Relaxed point defects in TaHf2N3O2 (Cmcm)

Each is one defect in a periodic cell, named by the atoms that it adds and removes. Nearby atoms may have rearranged, and its site needn't be the most stable one. Unless it was free, the lattice is the bulk crystal's, which may come from another functional.

Hf in place of one O atom (Hf21N30O19Ta10, charge -2), loosely relaxed in r2SCAN:
80
Lattice="0 0 -10.2725 0 10.3469 0 10.1368 5.1735 0" pbc="T T T"
Hf 0.091 8.816 -9.655
Hf 8.119 8.846 -9.737
Hf 6.008 3.64 -9.641
Hf 2.051 3.672 -9.61
Hf 4.052 8.85 -9.602
N 0.041 3.15 -9.452
N 2.052 8.28 -9.454
N 6.074 8.337 -9.477
N 4.036 3.095 -9.44
N 8.117 13.801 -9.379
O 4.076 10.815 -9.051
O 2.046 5.645 -9.049
O 5.924 5.619 -9.043
Hf 8.156 5.716 -9.035
O 8.122 10.903 -9.026
Ta 0.029 2.104 -7.714
N 2.092 2.529 -7.695
Ta 2.048 7.197 -7.7
Ta 6.092 7.262 -7.714
N 8.122 7.514 -7.727
N 0.012 7.734 -7.723
N 4.006 7.771 -7.7
Ta 4.06 12.369 -7.699
Ta 8.126 12.415 -7.692
N 6.101 12.912 -7.724
O 0.086 0.484 -6.351
O 2.049 5.636 -6.372
O 6.086 5.649 -6.367
O 4.072 10.81 -6.363
O 8.118 10.834 -6.368
N 4.085 3.111 -5.951
N 8.12 13.483 -5.957
N 0.01 3.164 -5.947
N 2.013 8.278 -5.949
N 6.069 8.312 -5.946
Hf 2.057 3.661 -5.806
Hf 6.093 3.684 -5.81
Hf 4.041 8.835 -5.806
Hf 8.108 8.833 -5.78
Hf 0.008 8.865 -5.818
Hf 2.023 6.667 -4.46
Hf 6.124 6.695 -4.468
Hf 10.113 6.701 -4.476
Hf 4.072 11.839 -4.464
Hf 8.117 11.789 -4.447
N 2.053 2.054 -4.336
N 4.038 7.219 -4.33
N 8.115 7.181 -4.337
N 6.105 12.393 -4.322
N 10.127 12.4 -4.322
O 2.056 4.695 -3.912
O 6.082 4.697 -3.92
O 8.098 9.833 -3.934
O 4.031 9.872 -3.907
O 10.122 15.051 -3.911
N 0.04 2.64 -2.579
N 4.081 2.595 -2.581
Ta 2.026 3.126 -2.581
Ta 6.084 3.145 -2.587
N 2.001 7.74 -2.574
N 6.037 7.818 -2.586
Ta 4.07 8.297 -2.585
N 8.116 13.01 -2.562
Ta 10.127 13.494 -2.589
Ta 8.116 8.251 -2.336
O 5.989 4.694 -1.268
O 0.198 9.873 -1.25
O 8.134 9.964 -1.292
O 2.036 4.696 -1.233
O 4.042 9.869 -1.236
Hf 0.073 1.513 -0.767
N 2.094 2.065 -0.809
Hf 6.041 6.708 -0.753
N 4.006 7.233 -0.815
N 6.099 12.401 -0.81
N 10.119 12.42 -0.79
Hf 2.033 6.659 -0.691
Hf 4.067 11.826 -0.685
Hf 8.112 11.845 -0.65
N 8.126 6.808 -0.512

Hf in place of one O atom (Hf21N30O19Ta10, charge +3, atomic moments summing to 0.7 μB), loosely relaxed in r2SCAN:
80
Lattice="0 0 -10.2725 0 10.3469 0 10.1368 5.1735 0" pbc="T T T"
Hf 2.052 3.661 -9.636
Hf 6.035 3.654 -9.644
Hf 0.074 8.812 -9.643
Hf 8.114 8.842 -9.639
Hf 4.036 8.857 -9.632
N 0.006 3.084 -9.475
N 4.05 3.11 -9.469
N 2.049 8.274 -9.462
N 6.085 8.322 -9.46
N 8.129 13.809 -9.211
O 2.045 5.626 -9.071
O 4.058 10.814 -9.077
O 8.129 10.874 -9.111
O 6.329 5.635 -9.009
Ta 0.074 2.106 -7.746
N 2.06 2.497 -7.729
Hf 8.132 5.257 -7.725
Ta 2.021 7.156 -7.717
Ta 6.008 7.327 -7.718
N 8.104 7.546 -7.731
N 0.031 7.66 -7.716
N 4.032 7.716 -7.718
Ta 4.075 12.34 -7.726
Ta 8.117 12.353 -7.721
N 6.08 12.84 -7.729
O 2.054 5.628 -6.369
O 6.358 5.627 -6.434
O 9.828 5.605 -6.427
O 4.048 10.808 -6.371
O 8.117 10.852 -6.353
N 8.117 13.652 -6.117
N 0.002 3.121 -5.988
N 4.052 3.1 -5.979
N 2.043 8.266 -5.966
N 6.08 8.312 -5.977
Hf 6.033 3.639 -5.798
Hf 2.051 3.666 -5.82
Hf 0.064 8.807 -5.801
Hf 4.034 8.853 -5.808
Hf 8.119 8.851 -5.813
Hf 0.004 1.521 -4.452
Hf 2.039 6.652 -4.47
Hf 6.086 6.688 -4.453
Hf 4.06 11.828 -4.481
Hf 8.118 11.844 -4.468
N 2.035 2.042 -4.333
N 4.057 7.219 -4.322
N 8.109 7.262 -4.34
N 6.106 12.426 -4.341
N 10.127 12.429 -4.333
O 2.038 4.685 -3.928
O 6.039 4.716 -3.943
O 0.056 9.894 -3.923
O 4.056 9.865 -3.918
O 8.104 9.898 -3.929
N 4.078 2.624 -2.587
Ta 2.063 3.141 -2.593
Ta 6.074 3.172 -2.588
N 2.013 7.786 -2.573
N 6.087 7.784 -2.589
N 10.133 7.782 -2.597
Ta 0.003 8.349 -2.584
Ta 4.026 8.313 -2.584
Ta 8.091 8.331 -2.604
N 8.12 12.993 -2.587
O 2.017 4.691 -1.251
O 4.063 9.867 -1.25
O 8.121 9.894 -1.261
O 6.047 4.721 -1.235
O 0.035 9.905 -1.183
N 2.041 2.049 -0.855
Hf 0.003 1.534 -0.762
N 4.06 7.22 -0.838
N 8.105 7.282 -0.844
Hf 8.116 11.811 -0.75
N 6.12 12.435 -0.818
N 10.113 12.448 -0.792
Hf 2.042 6.654 -0.689
Hf 6.09 6.69 -0.717
Hf 4.062 11.834 -0.695

Hf in place of one O atom (Hf21N30O19Ta10, charge +1, atomic moments summing to 0.7 μB), loosely relaxed in r2SCAN:
80
Lattice="0 0 -10.2725 0 10.3469 0 10.1368 5.1735 0" pbc="T T T"
Hf 6.05 3.65 -9.636
Hf 2.051 3.653 -9.627
Hf 0.049 8.821 -9.631
Hf 4.039 8.845 -9.614
Hf 8.11 8.851 -9.646
N 0.007 3.086 -9.49
N 4.053 3.106 -9.473
N 2.047 8.271 -9.471
N 6.091 8.31 -9.471
N 8.125 13.699 -9.348
O 2.046 5.622 -9.071
O 4.045 10.809 -9.079
O 8.146 10.839 -9.096
O 6.291 5.621 -9.036
Ta 0.026 2.126 -7.749
N 2.069 2.515 -7.725
Hf 8.166 5.27 -7.74
Ta 2.017 7.167 -7.72
Ta 6.061 7.313 -7.711
N 8.113 7.545 -7.721
N 0.036 7.667 -7.719
N 4.029 7.74 -7.718
Ta 4.05 12.347 -7.723
Ta 8.078 12.382 -7.727
N 6.072 12.803 -7.726
O 2.056 5.631 -6.368
O 6.251 5.627 -6.425
O 9.901 5.635 -6.369
O 4.037 10.806 -6.369
O 8.124 10.851 -6.348
N 8.118 13.685 -6.085
N 0.003 3.146 -5.963
N 4.056 3.101 -5.977
N 2.041 8.272 -5.962
N 6.086 8.316 -5.966
Hf 2.047 3.667 -5.824
Hf 6.048 3.658 -5.813
Hf 0.05 8.829 -5.82
Hf 4.036 8.845 -5.824
Hf 8.123 8.865 -5.806
Hf 0.005 1.518 -4.466
Hf 2.038 6.662 -4.475
Hf 6.085 6.685 -4.46
Hf 4.065 11.834 -4.482
Hf 8.12 11.861 -4.498
N 2.035 2.043 -4.331
N 4.059 7.22 -4.329
N 8.111 7.256 -4.335
N 6.105 12.417 -4.338
N 10.13 12.424 -4.329
O 2.048 4.691 -3.925
O 6.052 4.713 -3.938
O 0.053 9.893 -3.904
O 4.062 9.868 -3.917
O 8.102 9.906 -3.923
N 4.07 2.621 -2.59
Ta 2.062 3.138 -2.59
Ta 6.091 3.156 -2.587
N 2.027 7.785 -2.579
N 6.085 7.783 -2.591
N 10.132 7.791 -2.585
Ta 4.031 8.314 -2.584
Ta 8.102 8.335 -2.598
N 8.119 13.004 -2.584
Ta 10.134 13.506 -2.585
O 4.064 9.865 -1.251
O 2.022 4.69 -1.249
O 6.048 4.711 -1.244
O 0.045 9.9 -1.183
O 8.112 9.903 -1.249
N 2.04 2.045 -0.855
N 8.103 7.272 -0.855
N 4.064 7.217 -0.839
N 6.105 12.416 -0.835
N 10.13 12.432 -0.812
Hf 2.042 6.658 -0.686
Hf 6.09 6.681 -0.712
Hf 10.131 6.695 -0.743
Hf 4.061 11.832 -0.697
Hf 8.12 11.851 -0.679

Hf in place of one O atom (Hf21N30O19Ta10, charge +5, atomic moments summing to 0.8 μB), loosely relaxed in r2SCAN:
80
Lattice="0 0 -10.2725 0 10.3469 0 10.1368 5.1735 0" pbc="T T T"
Hf 5.983 3.601 -9.688
Hf 2.093 3.717 -9.616
Hf 4.054 8.866 -9.643
Hf 8.053 8.919 -9.582
O 0.076 0.321 -9.453
N 4.042 3.073 -9.476
N 0.023 3.168 -9.457
N 2.085 8.231 -9.456
N 6.066 8.303 -9.456
Hf 0.11 8.634 -9.507
N 8.109 13.854 -9.302
O 2.069 5.649 -9.082
O 6.096 5.617 -9.074
O 4.055 10.809 -9.081
O 8.121 10.924 -9.143
Hf 8.169 5.713 -9.04
N 8.114 7.503 -7.788
N 2.08 2.538 -7.719
Ta 2.101 7.14 -7.706
Ta 5.959 7.265 -7.673
N 0.027 7.661 -7.7
N 4.028 7.735 -7.702
Ta 4.058 12.328 -7.724
Ta 8.028 12.398 -7.695
N 6.076 12.86 -7.745
Ta 0.13 2.084 -7.627
O 0.025 0.435 -6.445
O 2.106 5.613 -6.388
O 6.084 5.65 -6.409
O 4.033 10.806 -6.385
O 8.068 10.786 -6.44
N 0.02 3.125 -5.978
N 4.073 3.089 -5.98
N 2.03 8.259 -5.961
N 6.074 8.31 -5.976
N 8.111 13.448 -5.989
Hf 0.034 8.809 -5.897
Hf 8.098 8.811 -5.891
Hf 2.092 3.67 -5.812
Hf 6.054 3.681 -5.838
Hf 4.032 8.87 -5.804
Hf 8.041 11.809 -4.555
Hf 0.022 1.492 -4.451
Hf 2.106 6.631 -4.515
Hf 6.087 6.645 -4.497
Hf 4.063 11.822 -4.5
N 0.004 7.119 -4.385
N 8.12 7.221 -4.39
N 6.072 12.391 -4.355
N 2.026 2.046 -4.311
N 4.086 7.222 -4.318
O 8.073 9.828 -3.973
O 2.1 4.686 -3.933
O 6.119 4.686 -3.949
O 4.054 9.867 -3.927
O 10.125 15.029 -3.806
Ta 10.124 13.36 -2.806
Ta 8.086 8.338 -2.728
N 8.11 12.914 -2.655
N 4.087 2.635 -2.599
Ta 6.088 3.145 -2.631
Ta 2.139 3.158 -2.612
N 2.017 7.807 -2.632
N 6.143 7.755 -2.564
N 10.071 7.79 -2.586
Ta 4.001 8.327 -2.612
O 2.017 4.704 -1.251
O 6.01 4.685 -1.264
O 4.054 9.86 -1.261
O 8.124 9.787 -1.234
N 2.094 2.072 -0.871
N 4.015 7.236 -0.876
N 10.11 12.549 -0.865
Hf 5.973 6.661 -0.781
Hf 8.119 11.784 -0.803
N 6.135 12.397 -0.846
Hf 0.104 1.777 -0.675
Hf 2.032 6.668 -0.724
Hf 4.078 11.809 -0.706
N 8.11 6.906 -0.493

Hf in place of one O atom (Hf21N30O19Ta10, charge -1, atomic moments summing to 0.7 μB), loosely relaxed in r2SCAN:
80
Lattice="0 0 -10.2725 0 10.3469 0 10.1368 5.1735 0" pbc="T T T"
Hf 0.09 8.816 -9.654
Hf 6.006 3.637 -9.637
Hf 2.05 3.674 -9.607
Hf 4.051 8.852 -9.601
Hf 8.119 8.879 -9.634
N 2.053 8.283 -9.452
N 6.083 8.337 -9.464
N 4.034 3.095 -9.438
N 0.033 3.151 -9.439
N 8.115 13.785 -9.383
O 2.046 5.646 -9.051
Hf 8.16 5.723 -9.069
O 4.078 10.816 -9.052
O 8.12 10.907 -9.05
O 5.914 5.617 -9.049
Ta 0.042 2.091 -7.704
N 2.085 2.521 -7.694
Ta 2.048 7.194 -7.702
Ta 6.075 7.249 -7.71
N 8.12 7.523 -7.747
N 0.011 7.73 -7.723
N 4.01 7.766 -7.7
Ta 4.06 12.366 -7.701
Ta 8.127 12.428 -7.681
N 6.1 12.908 -7.723
O 2.045 5.635 -6.372
O 6.107 5.646 -6.369
O 4.075 10.811 -6.362
O 8.116 10.826 -6.376
O 0.08 0.482 -6.348
N 4.08 3.113 -5.954
N 2.016 8.278 -5.951
N 8.12 13.479 -5.961
N 0.002 3.155 -5.944
N 6.074 8.303 -5.944
Hf 2.056 3.663 -5.806
Hf 6.085 3.679 -5.813
Hf 4.042 8.839 -5.807
Hf 8.107 8.837 -5.765
Hf 0.015 8.861 -5.821
Hf 2.023 6.665 -4.465
Hf 6.101 6.687 -4.473
Hf 10.133 6.694 -4.477
Hf 4.071 11.837 -4.467
Hf 8.117 11.799 -4.456
N 2.052 2.053 -4.334
N 4.039 7.218 -4.328
N 8.113 7.191 -4.306
N 6.104 12.395 -4.325
N 10.129 12.403 -4.325
O 2.055 4.694 -3.912
O 6.077 4.696 -3.921
O 8.1 9.838 -3.919
O 4.032 9.872 -3.907
O 10.119 15.05 -3.912
N 0.041 2.634 -2.582
N 4.08 2.604 -2.583
Ta 2.038 3.134 -2.58
Ta 6.078 3.146 -2.591
N 2.003 7.748 -2.575
N 6.037 7.81 -2.587
Ta 0.002 8.32 -2.592
Ta 4.062 8.304 -2.584
N 8.116 12.982 -2.565
Ta 8.118 8.222 -2.408
O 6.023 4.701 -1.264
O 0.178 9.88 -1.252
O 2.033 4.697 -1.232
O 4.045 9.871 -1.235
O 8.132 9.884 -1.228
Hf 0.081 1.515 -0.766
N 2.092 2.07 -0.81
Hf 6.033 6.704 -0.75
N 4.007 7.241 -0.815
N 6.1 12.401 -0.816
N 10.119 12.421 -0.795
Hf 2.034 6.66 -0.688
Hf 4.067 11.827 -0.682
Hf 8.113 11.844 -0.687
N 8.125 6.924 -0.548

Hf in place of one N atom (Hf21N29O20Ta10, charge +1), loosely relaxed in r2SCAN:
80
Lattice="0 0 -10.2725 0 10.3469 0 10.1368 5.1735 0" pbc="T T T"
Hf 1.998 3.624 -9.599
Hf 6.041 3.66 -9.618
Hf 4.097 8.83 -9.615
Hf 8.151 8.792 -9.594
Hf 10.131 14.008 -9.623
N 4.008 3.125 -9.477
N 2.039 8.302 -9.485
N 6.135 8.308 -9.47
N 8.094 13.461 -9.488
O 0.005 0.424 -9.07
O 6.063 5.63 -9.078
O 4.081 10.802 -9.073
O 1.732 5.606 -9.009
O 8.384 10.777 -9.007
Ta 10.135 7.257 -7.818
N 8.123 7.608 -7.751
N 2.033 2.469 -7.749
Ta 6.108 7.173 -7.729
Ta 2.052 7.334 -7.73
N 4.105 7.679 -7.732
Ta 4.024 12.34 -7.726
Ta 8.081 12.483 -7.731
N 10.131 12.723 -7.691
N 6.037 12.91 -7.734
Hf 0.006 5.273 -7.495
O 0.004 0.526 -6.354
O 1.875 5.617 -6.379
O 6.069 5.619 -6.367
O 4.077 10.791 -6.37
O 8.256 10.779 -6.386
N 0.005 3.373 -6.055
N 4.053 3.071 -5.974
N 2.033 8.323 -5.98
N 6.089 8.255 -5.986
N 8.101 13.476 -5.971
Hf 2.064 3.636 -5.784
Hf 6.054 3.658 -5.828
Hf 4.084 8.826 -5.824
Hf 8.082 8.8 -5.783
Hf 10.129 14.053 -5.81
Hf 0.005 1.49 -4.517
Hf 6.088 6.636 -4.478
Hf 4.055 11.812 -4.474
Hf 2.043 6.673 -4.45
N 0.002 7.23 -4.355
Hf 8.097 11.843 -4.447
N 2.016 2.045 -4.319
N 4.064 7.21 -4.329
N 8.122 7.216 -4.322
N 6.075 12.38 -4.324
O 2.067 4.7 -3.912
O 6.069 4.674 -3.919
O 4.067 9.844 -3.921
O 8.069 9.866 -3.915
O 10.132 15.053 -3.914
N 0 2.624 -2.579
N 4.043 2.605 -2.574
Ta 1.989 3.134 -2.571
Ta 6.036 3.119 -2.574
N 2.027 7.751 -2.576
N 6.094 7.778 -2.574
Ta 4.084 8.293 -2.572
Ta 8.126 8.304 -2.567
N 8.111 12.922 -2.578
Ta 10.129 13.451 -2.585
O 6.085 4.682 -1.253
O 2.003 4.683 -1.208
O 0 9.808 -1.239
O 8.139 9.85 -1.207
O 4.049 9.852 -1.249
N 1.987 2.046 -0.822
N 0 7.198 -0.848
N 4.069 7.204 -0.824
N 8.152 7.214 -0.822
N 6.069 12.375 -0.831
Hf 0.005 1.41 -0.705
Hf 2.022 6.658 -0.698
Hf 6.106 6.652 -0.688
Hf 4.037 11.826 -0.691
Hf 8.115 11.828 -0.703

Hf in place of one N atom (Hf21N29O20Ta10, charge +3), loosely relaxed in r2SCAN:
80
Lattice="0 0 -10.2725 0 10.3469 0 10.1368 5.1735 0" pbc="T T T"
Hf 2.112 3.664 -9.674
Hf 8.034 8.841 -9.681
Hf 6.111 3.691 -9.609
Hf 4.039 8.863 -9.614
Hf 0.004 8.963 -9.637
N 4.101 3.134 -9.452
N 1.974 8.301 -9.419
N 6.042 8.303 -9.447
N 10.132 8.496 -9.43
N 8.169 13.478 -9.43
O 0.02 0.59 -9.081
O 6.111 5.663 -9.051
O 4.048 10.837 -9.053
O 1.667 5.618 -8.972
O 8.432 10.79 -8.991
Ta 0.032 2.1 -7.707
N 2.049 2.634 -7.706
Ta 6.117 7.212 -7.706
Ta 2.082 7.296 -7.705
N 4.037 7.683 -7.707
N 8.109 7.82 -7.706
Hf 10.126 10.193 -7.711
Ta 4.078 12.381 -7.706
Ta 8.12 12.48 -7.707
N 6.115 12.864 -7.705
O 1.667 5.62 -6.441
O 6.11 5.663 -6.363
O 4.046 10.837 -6.361
O 8.435 10.787 -6.425
O 0.014 0.589 -6.333
N 4.101 3.135 -5.961
N 1.971 8.303 -5.996
N 6.039 8.304 -5.967
N 10.132 8.497 -5.983
N 8.17 13.477 -5.982
Hf 6.11 3.691 -5.803
Hf 4.036 8.863 -5.799
Hf 0.002 8.964 -5.777
Hf 2.111 3.663 -5.737
Hf 8.03 8.839 -5.73
Hf 6.047 6.673 -4.46
Hf 10.135 6.757 -4.462
Hf 4.092 11.852 -4.459
Hf 1.987 6.718 -4.422
Hf 8.147 11.888 -4.429
N 2.038 2.101 -4.314
N 4.023 7.248 -4.329
N 0 7.331 -4.306
N 8.096 7.263 -4.306
N 6.113 12.417 -4.323
O 6.087 4.711 -3.913
O 2.101 4.752 -3.92
O 4.038 9.885 -3.913
O 8.03 9.921 -3.913
O 10.131 15.138 -3.91
N 4.074 2.631 -2.57
N 0.003 2.73 -2.57
Ta 2.035 3.188 -2.571
Ta 6.06 3.163 -2.57
N 2.011 7.807 -2.57
N 6.055 7.807 -2.571
Ta 4.056 8.339 -2.572
Ta 8.076 8.355 -2.571
N 8.126 12.986 -2.57
Ta 10.118 13.571 -2.571
O 6.087 4.71 -1.228
O 2.105 4.751 -1.221
O 4.041 9.883 -1.228
O 8.033 9.92 -1.228
O 10.128 15.139 -1.232
N 2.038 2.101 -0.826
N 4.024 7.248 -0.813
N 0 7.333 -0.833
N 8.096 7.266 -0.835
N 6.114 12.419 -0.817
Hf 1.989 6.718 -0.721
Hf 6.048 6.673 -0.682
Hf 10.136 6.755 -0.68
Hf 4.095 11.851 -0.683
Hf 8.149 11.886 -0.709

Hf in place of one N atom (Hf21N29O20Ta10, charge +5), loosely relaxed in r2SCAN:
80
Lattice="0 0 -10.2725 0 10.3469 0 10.1368 5.1735 0" pbc="T T T"
Hf 2.112 3.661 -9.667
Hf 8.031 8.836 -9.665
Hf 0 8.926 -9.666
Hf 6.084 3.711 -9.628
Hf 4.058 8.882 -9.628
N 4.088 3.139 -9.443
N 1.984 8.316 -9.377
N 6.053 8.31 -9.443
N 8.156 13.486 -9.378
N 0.002 3.376 -9.269
O -0.001 0.562 -9.094
O 6.095 5.665 -9.057
O 4.048 10.841 -9.058
O 1.656 5.637 -8.968
O 8.477 10.808 -8.969
Ta 0.007 1.993 -7.707
N 2.039 2.563 -7.706
Hf 0.01 5.089 -7.706
Ta 6.14 7.189 -7.706
Ta 2.204 7.273 -7.707
N 4.081 7.671 -7.706
N 8.106 7.741 -7.707
Ta 4.012 12.363 -7.706
Ta 7.946 12.436 -7.707
N 6.067 12.844 -7.706
O 1.657 5.637 -6.449
O 6.094 5.665 -6.357
O 4.047 10.84 -6.356
O 8.474 10.808 -6.446
O 10.132 5.735 -6.32
N 0.002 3.381 -6.148
N 4.089 3.139 -5.97
N 1.984 8.317 -6.037
N 6.054 8.311 -5.97
N 8.157 13.487 -6.035
Hf 6.085 3.71 -5.784
Hf 4.059 8.882 -5.785
Hf 2.113 3.662 -5.746
Hf 8.032 8.837 -5.748
Hf 0.001 8.927 -5.749
Hf 6.059 6.681 -4.46
Hf 4.086 11.855 -4.458
Hf 0.002 1.552 -4.42
Hf 2.006 6.719 -4.423
Hf 8.137 11.891 -4.426
N 2.021 2.118 -4.331
N 0.002 7.331 -4.317
N 4.031 7.255 -4.326
N 8.117 7.29 -4.326
N 6.11 12.428 -4.325
O 6.102 4.717 -3.911
O 2.091 4.757 -3.929
O 4.037 9.889 -3.91
O 8.046 9.93 -3.928
O 0.003 9.952 -3.906
N 4.059 2.641 -2.571
N 0.003 2.695 -2.571
Ta 2.047 3.204 -2.57
Ta 6.062 3.171 -2.57
N 2.013 7.8 -2.571
N 6.077 7.818 -2.57
Ta 4.062 8.346 -2.57
Ta 8.067 8.377 -2.571
N 8.126 12.976 -2.571
Ta 10.128 13.553 -2.571
O 6.1 4.717 -1.23
O 2.093 4.757 -1.214
O 4.035 9.889 -1.23
O 8.047 9.93 -1.213
O 0.001 9.952 -1.235
N 2.022 2.119 -0.811
N 0.002 7.331 -0.826
N 4.031 7.256 -0.813
N 8.118 7.289 -0.815
N 6.109 12.428 -0.815
Hf 0.001 1.552 -0.721
Hf 2.006 6.72 -0.716
Hf 6.058 6.682 -0.68
Hf 4.086 11.855 -0.682
Hf 8.137 11.891 -0.716

Hf in place of one N atom (Hf21N29O20Ta10, charge +7), loosely relaxed in r2SCAN:
80
Lattice="0 0 -10.2725 0 10.3469 0 10.1368 5.1735 0" pbc="T T T"
Hf 2.32 3.746 -9.72
Hf 6.133 3.654 -9.664
Hf 4.002 8.831 -9.661
Hf 7.813 8.927 -9.727
Hf 0.002 8.874 -9.639
N 4.131 3.08 -9.366
N 6.008 8.249 -9.353
N 2.011 8.28 -9.43
N 8.127 13.46 -9.431
O 0.006 0.604 -9.14
O 6.102 5.598 -9.078
O 4.026 10.777 -9.074
O 1.511 5.6 -9.021
O 8.605 10.787 -9.023
N 8.733 8.263 -7.994
N 1.495 3.055 -7.946
Ta 5.793 7.052 -7.701
Ta 1.965 7.261 -7.703
N 3.978 7.525 -7.703
N 0 7.733 -7.699
Hf 10.135 10.014 -7.653
Ta 4.332 12.239 -7.702
Ta 8.161 12.437 -7.71
N 6.153 12.698 -7.704
Ta 0.029 1.852 -7.639
O 1.58 5.583 -6.427
O 6.03 5.56 -6.359
O 4.093 10.741 -6.363
O 8.561 10.758 -6.43
O 0 0.462 -6.296
N 4.015 3.026 -6.089
N 6.128 8.197 -6.103
N 2.04 8.263 -5.969
N 8.096 13.434 -5.969
Hf 6.067 3.618 -5.767
N 10.135 8.34 -5.849
Hf 4.068 8.797 -5.767
Hf 10.135 14.001 -5.751
Hf 2.057 3.624 -5.707
Hf 8.082 8.802 -5.703
Hf 6.087 6.587 -4.465
Hf 4.051 11.763 -4.461
Hf 0.001 1.511 -4.403
Hf 2.025 6.673 -4.422
Hf 8.116 11.847 -4.425
N 2.042 2.047 -4.295
N 0.001 7.232 -4.321
N 4.076 7.192 -4.323
N 8.094 7.221 -4.296
N 6.062 12.363 -4.318
O 7.998 9.862 -3.951
O 6.057 4.641 -3.916
O 2.128 4.69 -3.945
O 4.08 9.815 -3.917
O 10.134 15.047 -3.897
Ta 6.038 3.1 -2.58
Ta 2.052 3.167 -2.577
N 2.03 7.764 -2.589
N 10.135 7.82 -2.572
Ta 4.085 8.273 -2.579
Ta 8.062 8.338 -2.577
N 8.108 12.94 -2.59
Ta 10.129 13.496 -2.615
N 4.03 2.569 -2.545
N 6.102 7.74 -2.549
O 2.129 4.758 -1.264
O 0.009 9.88 -1.271
O 8.013 9.934 -1.268
O 6.107 4.661 -1.241
O 4.033 9.835 -1.241
Hf 10.136 6.589 -0.845
N 4.055 7.194 -0.814
N 0 7.321 -0.827
N 6.082 12.364 -0.815
N 1.971 2.155 -0.727
Hf 6.07 6.609 -0.69
Hf 1.988 6.715 -0.742
N 8.16 7.328 -0.734
Hf 4.07 11.783 -0.696
Hf 8.15 11.89 -0.742

Hf in place of one N atom (Hf21N29O20Ta10, charge -1), loosely relaxed in r2SCAN:
80
Lattice="0 0 -10.2725 0 10.3469 0 10.1368 5.1735 0" pbc="T T T"
Hf 2.008 3.594 -9.558
Hf 6.055 3.652 -9.609
Hf 4.089 8.824 -9.608
Hf 8.141 8.753 -9.56
Hf 10.132 14.025 -9.638
N 4.045 3.11 -9.496
N 2.027 8.3 -9.486
N 6.097 8.291 -9.496
N 8.112 13.459 -9.485
O 0.003 0.448 -9.097
O 6.067 5.623 -9.077
O 4.072 10.793 -9.073
O 1.745 5.608 -9.005
O 8.387 10.773 -9.007
Ta 10.134 7.351 -7.98
N 2.097 2.424 -7.678
Ta 6.139 7.177 -7.744
Ta 2.058 7.338 -7.724
N 8.054 7.569 -7.673
N 4.071 7.725 -7.717
Ta 4.001 12.345 -7.735
Ta 8.083 12.485 -7.718
N 10.135 12.733 -7.694
N 6.072 12.949 -7.72
Hf 0.001 5.259 -7.513
O 1.882 5.621 -6.387
O 4.112 10.793 -6.358
O 8.241 10.778 -6.394
O 0 0.495 -6.346
O 6.032 5.619 -6.348
N 0.002 3.383 -6.075
N 2.021 8.316 -5.963
N 8.115 13.469 -5.954
N 4.077 3.089 -5.938
N 6.06 8.263 -5.945
Hf 2.069 3.622 -5.815
Hf 6.062 3.665 -5.828
Hf 4.078 8.837 -5.829
Hf 8.07 8.781 -5.812
Hf 10.134 14.067 -5.804
Hf 0.003 1.503 -4.594
Hf 6.075 6.65 -4.483
Hf 4.064 11.828 -4.477
Hf 2.033 6.665 -4.447
Hf 8.104 11.833 -4.444
N 2.016 2.046 -4.322
N 0.001 7.217 -4.339
N 4.047 7.205 -4.32
N 8.12 7.213 -4.322
N 6.09 12.374 -4.317
O 2.081 4.698 -3.919
O 6.095 4.676 -3.903
O 4.042 9.85 -3.909
O 8.053 9.863 -3.921
O 10.133 15.058 -3.911
N 4.066 2.61 -2.578
N 0.001 2.668 -2.586
Ta 1.978 3.13 -2.565
Ta 6.047 3.117 -2.574
N 2.017 7.745 -2.571
N 6.071 7.79 -2.576
Ta 4.077 8.292 -2.575
Ta 8.137 8.299 -2.564
N 8.12 12.913 -2.572
Ta 10.129 13.455 -2.586
O 1.99 4.677 -1.214
O 6.093 4.678 -1.249
O 0.003 9.815 -1.241
O 8.154 9.843 -1.215
O 4.041 9.85 -1.245
N 2.011 2.04 -0.842
N -0.001 7.201 -0.841
N 4.048 7.191 -0.827
N 8.128 7.202 -0.845
N 6.088 12.362 -0.827
Hf 0.004 1.445 -0.695
Hf 2.016 6.638 -0.692
Hf 6.089 6.657 -0.696
Hf 4.051 11.832 -0.693
Hf 8.124 11.805 -0.69
